Relaxed crystal structures

Th2FeC2 (I4/mmm), relaxed in r2SCAN:
{"group": "I4/mmm", "cell": {"a": 3.806, "c": 12.448}, "sites": [["Th", "4e", 0, 0, 0.3551], ["Fe", "2a", 0, 0, 0], ["C", "4e", 0, 0, 0.1556]]}

YCr2Si2C (P4/mmm), relaxed in PBEsol:
{"group": "P4/mmm", "cell": {"a": 3.918, "c": 5.186}, "sites": [["Y", "1a", 0, 0, 0], ["Cr", "2e", 0, 0.5, 0.5], ["Si", "2h", 0.5, 0.5, 0.2302], ["C", "1b", 0, 0, 0.5]]}

Th2CoC2 (I4/mmm), relaxed in r2SCAN:
{"group": "I4/mmm", "cell": {"a": 3.801, "c": 12.192}, "sites": [["Th", "4e", 0, 0, 0.3571], ["Co", "2a", 0, 0, 0], ["C", "4e", 0, 0, 0.1542]]}

YThCoC2 (I4mm), relaxed in r2SCAN:
{"group": "I4mm", "cell": {"a": 3.709, "c": 12.229}, "sites": [["Y", "2a", 0, 0, 0.359], ["Th", "2a", 0, 0, 0.6504], ["Co", "2a", 0, 0, 0.0039], ["C", "2a", 0, 0, 0.1608], ["C", "2a", 0, 0, 0.855]]}

LaYCo2C2 (P42/mcm), relaxed in r2SCAN:
{"group": "P4_2/mcm", "cell": {"a": 5.193, "c": 7.311}, "sites": [["La", "2b", 0, 0, 0.25], ["Y", "2d", 0.5, 0.5, 0.25], ["Co", "4f", 0, 0.5, 0], ["C", "4i", 0.2627, 0.2627, 0]]}

LaYCo2C2 (Cm), relaxed in r2SCAN:
{"group": "Cm", "cell": {"a": 12.068, "b": 3.672, "c": 4.632, "beta": 102.11}, "sites": [["La", "2a", 0, 0, 0], ["Y", "2a", 0.2887, 0, 0.3529], ["Co", "2a", 0.5624, 0, 0.4817], ["Co", "2a", 0.7448, 0, 0.8793], ["C", "2a", 0.1132, 0, 0.5499], ["C", "2a", 0.1991, 0, 0.8168]]}

LuCoC (P4/nmm), relaxed in r2SCAN:
{"group": "P4/nmm", "origin": 2, "cell": {"a": 3.382, "c": 7.227}, "sites": [["Lu", "2c", 0.25, 0.25, 0.6663], ["Co", "2c", 0.25, 0.25, 0.0756], ["C", "2c", 0.25, 0.25, 0.332]]}
